Relaxed surfaces of Ba2CuO3 (Immm)

Miller indices refer to the conventional cell with roughly a = 13.3 Å, b = 4.0 Å, c = 3.8 Å. A slab's termination, or an adsorbate's site, needn't be the most stable one. Unless it was free, the lattice is the bulk crystal's, which may come from another functional.

A (100) slab (8 Ba, 4 Cu and 12 O atoms), relaxed in r2SCAN+rVV10:
24
Lattice="3.7798 0 0 0 8.1747 0 0 0 26.1566" pbc="T T F"
O 0 0 7.915
Ba 1.89 2.044 7.891
O 0 4.087 7.915
Ba 1.89 6.131 7.891
Cu 0 0 9.818
O 0 2.044 9.789
Cu 0 4.087 9.818
O 0 6.131 9.789
O 0 0 11.748
Ba 1.89 2.044 11.718
O 0 4.087 11.748
Ba 1.89 6.131 11.718
Ba 0 0 14.439
O 1.89 2.044 14.409
Ba 0 4.087 14.439
O 1.89 6.131 14.409
Cu 1.89 2.044 16.338
Cu 1.89 6.131 16.338
O 1.89 0 16.368
O 1.89 4.088 16.368
O 1.89 2.044 18.241
O 1.89 6.131 18.241
Ba 0 0 18.266
Ba 0 4.088 18.266

A (011) slab (16 Ba, 8 Cu and 24 O atoms), relaxed in r2SCAN+rVV10:
48
Lattice="7.0872 0 0 -2.7144 10.2397 0 0 0 26.9003" pbc="T T F"
O 0.49 1.222 8.357
Ba 5.355 0.835 9.236
Ba -0.897 9.624 9.232
Ba 4.051 4.421 9.303
Ba 0.412 6.02 9.294
O 1.623 8.339 9.342
O 2.853 1.91 9.426
Cu 1.091 2.633 9.354
O -0.671 3.414 9.439
O 5.03 6.899 9.364
Cu 3.346 7.685 9.383
O 1.697 4.023 10.466
O 3.999 9.338 10.788
Cu 0.172 0.385 12.03
O 5.498 1.129 12.025
O 4.096 4.738 11.966
Cu 2.35 5.508 11.965
O 0.594 6.248 11.96
Ba 1.698 8.789 12.034
O -0.787 9.877 12.015
Ba 2.995 2.199 12.081
Ba -0.458 3.685 12.095
Ba -1.921 7.318 12.06
O 0.716 1.648 13.329
O 2.99 7.031 13.572
Ba 5.627 1.361 14.84
Ba 4.164 4.994 14.805
Ba 0.711 6.48 14.82
O 3.113 2.431 14.94
Cu 1.356 3.171 14.935
O -0.39 3.941 14.935
O -1.791 7.55 14.875
Cu 3.534 8.294 14.87
O 1.778 9.042 14.885
Ba -0.707 10.13 14.866
O 4.08 9.581 16.112
O 2.009 4.657 16.434
Cu 0.36 0.994 17.518
O 5.763 1.78 17.536
O 4.377 5.265 17.461
Cu 2.615 6.046 17.546
O 0.853 6.769 17.474
O 2.083 0.34 17.559
Ba 3.294 2.659 17.607
Ba -0.345 4.258 17.597
Ba -1.649 7.844 17.664
Ba 1.889 9.295 17.669
O 3.216 7.457 18.543
